Relaxed surfaces of PdSn4 (P3121)

Miller indices refer to the conventional cell with roughly a = 6.9 Å, c = 8.8 Å. A slab's termination, or an adsorbate's site, needn't be the most stable one. Unless it was free, the lattice is the bulk crystal's, which may come from another functional.

A (10-11) slab (9 Pd and 36 Sn atoms), relaxed in r2SCAN with the first 15 atoms held:
45
Lattice="6.9019 0 0 3.4509 10.7076 0 0 0 28.0019" pbc="T T F"
Sn 3.135 4.34 12.099
Sn 4.752 7.75 12.337
Sn 7.804 6.603 12.414
Sn 6.834 9.867 12.868
Pd 2.408 1.798 13.226
Pd 5.537 5.263 13.38
Pd 9.31 8.728 13.535
Sn 6.834 0.659 13.893
Sn 7.804 3.923 14.347
Sn 4.752 2.776 14.424
Sn 3.135 6.186 14.662
Sn 2.617 0.744 15.818
Sn 6.068 6.445 15.903
Sn 4.084 8.949 15.86
Sn 7.75 8.949 15.86
Sn 6.702 7.541 7.306
Sn 4.429 9.848 7.559
Sn 4.896 0.574 7.821
Sn 7.027 2.708 7.983
Pd 5.871 5.137 8.551
Pd 2.409 1.306 8.74
Sn 3.448 3.901 8.746
Pd 8.987 8.696 8.659
Sn 4.328 7.223 9.382
Sn 8.291 6.048 9.466
Sn 6.563 9.473 9.764
Sn 0.857 1.627 10.925
Sn 4.165 1.613 10.923
Sn 6.059 4.045 10.967
Sn 9.557 9.875 10.998
Sn 6.563 1.016 17.085
Sn 8.192 4.41 17.338
Sn 4.336 3.262 17.43
Sn 3.316 6.552 17.947
Pd 9.314 9.177 18.089
Pd 2.072 1.879 18.237
Pd 5.82 5.385 18.376
Sn 6.883 7.993 18.871
Sn 4.78 10.039 19.361
Sn 4.458 0.752 19.452
Sn 6.743 2.991 19.757
Sn 4.043 5.487 20.645
Sn 9.435 8.176 20.726
Sn 2.648 2.813 20.864
Sn 6.968 5.775 21.012

A (10-11) slab (18 Pd and 72 Sn atoms), relaxed in r2SCAN with the first 36 atoms held:
90
Lattice="11.25 0 0 -4.2343 13.1382 0 0 0 29.1577" pbc="T T F"
Sn 2.976 4.917 12.099
Sn 0.858 11.486 12.099
Sn 6.717 4.423 12.337
Sn 4.6 10.992 12.337
Sn 6.561 1.167 12.414
Sn 4.444 7.736 12.414
Sn 9.37 3.091 12.868
Sn 7.253 9.66 12.868
Pd 0.333 4.829 13.226
Pd -1.785 11.398 13.226
Pd 4.591 2.914 13.38
Pd 2.473 9.483 13.38
Pd 9.046 0.385 13.535
Pd 6.929 6.955 13.535
Sn 0.607 0.267 13.893
Sn -1.51 6.836 13.893
Sn 4.01 0.345 14.347
Sn 1.893 6.914 14.347
Sn 1.983 2.898 14.424
Sn -0.134 9.467 14.424
Sn 4.732 5.483 14.662
Sn 2.615 12.052 14.662
Sn -0.606 4.307 15.818
Sn -2.723 10.876 15.818
Sn 8.777 1.938 15.86
Sn 5.879 2.771 15.903
Sn 7.653 5.427 15.86
Sn 6.66 8.507 15.86
Sn 3.762 9.34 15.903
Sn 5.536 11.996 15.86
Sn 0.858 0.609 17.058
Sn -1.259 7.178 17.058
Sn 4.6 0.115 17.296
Sn 2.482 6.684 17.296
Sn 2.327 3.428 17.373
Sn 0.21 9.997 17.373
Sn 5 9.083 7.299
Sn 6.537 11.921 7.536
Sn 8.743 5.67 7.643
Sn -2.218 8.746 7.706
Sn -0.1 2.077 7.803
Sn 2.566 0.718 8.02
Sn 0.487 7.32 7.98
Pd 4.432 2.583 8.648
Pd 2.459 9.145 8.568
Pd 9.022 0.575 8.72
Sn 2.634 4.559 8.735
Pd -0.128 4.701 8.737
Pd 6.768 7.306 8.678
Pd -2.22 11.248 8.751
Sn 0.608 11.164 8.903
Sn 6.143 4.601 9.313
Sn 6.33 0.809 9.371
Sn 3.968 11.23 9.385
Sn 4.093 7.107 9.469
Sn 8.844 3.171 9.607
Sn 6.797 9.828 9.777
Sn 0.649 3.139 10.898
Sn -0.341 6.247 10.934
Sn -1.418 9.624 10.9
Sn -2.43 12.772 10.944
Sn 10.236 0.54 11.048
Sn 3.547 2.007 11.023
Sn 8.048 7.041 10.994
Sn 1.477 8.589 10.969
Sn 5.141 5.419 17.946
Sn 3.033 11.996 17.923
Pd 9.492 0.515 18.129
Pd 7.354 7.102 18.099
Pd 0.32 5.167 18.215
Pd -1.778 11.72 18.244
Pd 4.779 2.68 18.367
Pd 2.666 9.226 18.383
Sn 7.585 2.511 18.83
Sn 5.459 9.033 18.873
Sn 6.814 11.658 19.344
Sn 0.004 2.56 19.419
Sn 8.942 5.098 19.377
Sn -2.167 9.106 19.441
Sn 2.827 1.074 19.739
Sn 0.627 7.611 19.718
Sn 2.359 10.976 20.627
Sn 4.33 4.431 20.651
Sn 6.532 6.655 20.741
Sn 8.643 0.198 20.779
Sn 1.327 4.9 20.878
Sn -0.702 11.473 20.85
Sn 5.542 1.747 21.004
Sn 3.421 8.112 20.959
Sn 5.33 10.433 21.753

A (10-12) slab (9 Pd and 36 Sn atoms), relaxed in r2SCAN:
45
Lattice="6.9019 0 0 0 14.8941 0 0 0 24.4412" pbc="T T F"
Sn 3.334 10.499 7.192
Sn 0.224 6.542 7.55
Sn 2.534 0.823 7.718
Pd 2.443 7.987 7.884
Sn 1.012 12.512 8.057
Sn 0.019 3.503 8.324
Sn 4.772 13.817 8.522
Sn 4.031 3.377 8.706
Sn 4.943 8.316 8.775
Pd 5.53 11.169 8.842
Sn 0.818 9.564 9.174
Sn 2.686 5.884 9.493
Sn 6.897 0.652 9.671
Sn 3.122 11.512 10.14
Pd 2.383 14.205 10.086
Sn 6.703 5.646 10.578
Pd 5.844 2.967 10.983
Sn 3.307 1.723 11.052
Sn 6.003 11.294 11.514
Sn 4.487 7.716 11.679
Sn 1.326 8.856 12.074
Pd 2.185 6.182 12.221
Sn 0.772 13.629 12.221
Sn 4.067 13.629 12.221
Sn 1.326 3.508 12.367
Sn 4.487 4.649 12.762
Sn 6.003 1.07 12.928
Sn 3.307 10.642 13.389
Pd 5.844 9.398 13.458
Sn 6.703 6.719 13.863
Sn 3.122 0.853 14.301
Pd 2.383 13.054 14.355
Sn 6.897 11.713 14.77
Sn 2.686 6.481 14.948
Sn 0.818 2.801 15.267
Pd 5.53 1.196 15.599
Sn 4.943 4.049 15.666
Sn 4.031 8.988 15.736
Sn 4.772 13.442 15.919
Sn 0.019 8.862 16.117
Sn 1.012 14.747 16.384
Pd 2.443 4.377 16.558
Sn 2.534 11.542 16.723
Sn 0.224 5.823 16.891
Sn 3.334 1.866 17.249

A (01-12) slab (9 Pd and 36 Sn atoms), relaxed in r2SCAN:
45
Lattice="6.9019 0 0 0 14.8941 0 0 0 24.1783" pbc="T T F"
Sn 0.779 4.976 7.294
Sn 3.627 10.315 7.401
Sn 6.031 8.343 7.544
Sn 3.167 7.021 7.614
Sn 1.022 1.703 7.662
Sn 0.554 13.177 8.311
Sn 4.332 13.078 8.457
Pd 5.728 0.534 8.731
Pd 5.503 5.852 8.769
Pd 5.977 10.805 8.906
Sn 3.087 4.467 9.35
Sn 1.493 9.59 9.432
Sn 3.268 1.266 9.534
Sn 6.038 3.181 9.534
Sn 0.955 6.689 9.976
Sn 4.363 9.576 10.66
Sn 2.668 13.05 10.891
Sn 0.029 0.017 11.01
Sn 4.71 6.668 11.21
Sn 6.759 11.835 11.278
Pd 2.397 5.331 12.006
Sn 0.729 3.031 12.089
Sn 3.971 3.031 12.089
Pd 2.186 10.478 12.089
Pd 2.397 0.731 12.172
Sn 6.759 9.121 12.9
Sn 4.71 14.288 12.969
Sn 0.029 6.046 13.168
Sn 2.668 7.907 13.287
Sn 4.363 11.38 13.519
Sn 0.955 14.267 14.203
Sn 6.038 2.881 14.644
Sn 3.268 4.796 14.644
Sn 1.493 11.366 14.747
Sn 3.087 1.595 14.828
Pd 5.977 10.151 15.273
Pd 5.503 0.21 15.41
Pd 5.728 5.528 15.447
Sn 4.332 7.878 15.721
Sn 0.554 7.779 15.867
Sn 1.022 4.359 16.517
Sn 6.031 12.613 16.635
Sn 3.167 13.935 16.564
Sn 3.627 10.642 16.777
Sn 0.779 1.086 16.885

A (10-10) slab (6 Pd and 24 Sn atoms), relaxed in r2SCAN with the first 11 atoms held:
30
Lattice="6.9019 0 0 0 8.8841 0 0 0 26.1173" pbc="T T F"
Sn 3.135 0 11.019
Pd 5.537 1.481 11.567
Sn 0.848 5.923 11.567
Sn 4.084 5.923 11.567
Sn 3.135 2.961 12.115
Sn 6.068 3.87 13
Sn 0.902 0.908 13.117
Pd 2.408 7.403 13.374
Sn 4.752 0 13.821
Sn 3.383 5.014 14.55
Sn 6.834 6.831 14.562
Sn 4.405 0.672 7.369
Pd 6.08 7.501 7.854
Sn 1.578 8.828 8.097
Sn 0.157 5.071 8.483
Sn 3.653 6.519 8.481
Sn 4.781 3.005 9.193
Sn 0.818 2.227 9.902
Pd 2.487 4.442 9.88
Sn 6.096 8.013 10.372
Sn 1.247 3.072 15.206
Pd 5.803 4.437 15.62
Sn 4.48 2.004 16.032
Sn 2.497 7.882 16.159
Sn 6.593 0.078 17.106
Pd 2.027 1.487 17.165
Sn 4.011 5.627 17.499
Sn 0.041 6.091 17.708
Sn 6.78 3.076 18.082
Sn 3.658 2.95 18.784

A (10-11) slab (18 Pd and 72 Sn atoms), relaxed in r2SCAN:
90
Lattice="6.9019 0 0 0 21.4153 0 0 0 29.2429" pbc="T T F"
Sn 3.5 1.416 7.012
Sn 6.184 4.454 7.195
Sn 5.933 20.446 7.291
Sn 0.588 1.723 7.36
Sn 3.334 4.222 8.223
Sn 6.702 14.886 8.48
Sn 1.029 6.54 8.6
Sn 4.395 17.158 8.715
Sn 1.272 18.543 8.661
Sn 3.389 20.608 9.132
Sn 4.977 7.971 9.152
Sn 0.191 10.102 9.249
Pd 2.358 1.782 9.651
Pd 5.573 5.296 9.834
Pd 5.864 12.504 9.812
Pd 2.034 16.108 9.832
Sn 6.738 0.634 10.039
Pd 2.451 8.657 9.973
Sn 3.438 11.29 9.991
Pd 5.81 19.457 9.957
Sn 4.276 14.595 10.548
Sn 4.734 2.765 10.637
Sn 0.929 3.921 10.56
Sn 1.374 13.453 10.678
Sn 3.114 6.096 10.934
Sn 6.527 16.903 10.913
Sn 2.611 0.742 12.147
Sn 0.639 19.705 12.139
Sn 6.099 6.484 12.216
Sn 0.858 8.932 12.179
Sn 4.14 8.946 12.187
Sn 6.046 11.379 12.224
Sn 2.633 17.256 12.197
Sn 4.287 19.745 12.213
Sn 6.621 1.016 13.345
Sn 3.105 11.682 13.291
Sn 1.319 4.392 13.541
Sn 4.706 15.07 13.497
Sn 4.385 3.244 13.609
Sn 0.905 13.967 13.612
Sn 6.802 17.219 13.984
Sn 3.4 6.534 14.058
Pd 2.386 9.154 14.508
Pd 5.86 19.895 14.497
Pd 2.148 1.926 14.621
Pd 5.544 12.634 14.621
Pd 5.86 5.373 14.746
Pd 2.386 16.114 14.735
Sn 3.4 18.734 15.185
Sn 6.802 8.05 15.258
Sn 4.385 0.609 15.634
Sn 0.905 11.301 15.631
Sn 4.706 10.199 15.746
Sn 1.319 20.876 15.702
Sn 6.621 2.837 15.898
Sn 3.105 13.586 15.952
Sn 4.287 5.524 17.03
Sn 2.633 8.012 17.045
Sn 6.046 13.889 17.019
Sn 6.099 18.784 17.027
Sn 2.611 3.111 17.096
Sn 0.639 5.563 17.104
Sn 0.858 16.336 17.064
Sn 4.14 16.323 17.056
Sn 6.527 8.365 18.33
Sn 3.114 19.172 18.309
Sn 4.734 1.088 18.606
Sn 1.374 11.815 18.565
Sn 4.276 10.674 18.695
Sn 0.929 21.347 18.682
Sn 6.738 3.219 19.204
Pd 5.81 5.812 19.286
Sn 3.438 13.978 19.252
Pd 2.451 16.611 19.269
Pd 2.034 9.16 19.411
Pd 5.864 12.764 19.431
Pd 5.573 19.972 19.409
Pd 2.358 2.071 19.592
Sn 0.191 15.166 19.994
Sn 3.389 4.66 20.111
Sn 4.977 17.297 20.091
Sn 4.395 8.11 20.527
Sn 1.272 6.726 20.582
Sn 1.029 18.728 20.643
Sn 6.702 10.382 20.763
Sn 3.334 21.046 21.02
Sn 0.588 2.13 21.883
Sn 5.933 4.822 21.952
Sn 6.184 20.814 22.048
Sn 3.5 2.437 22.231
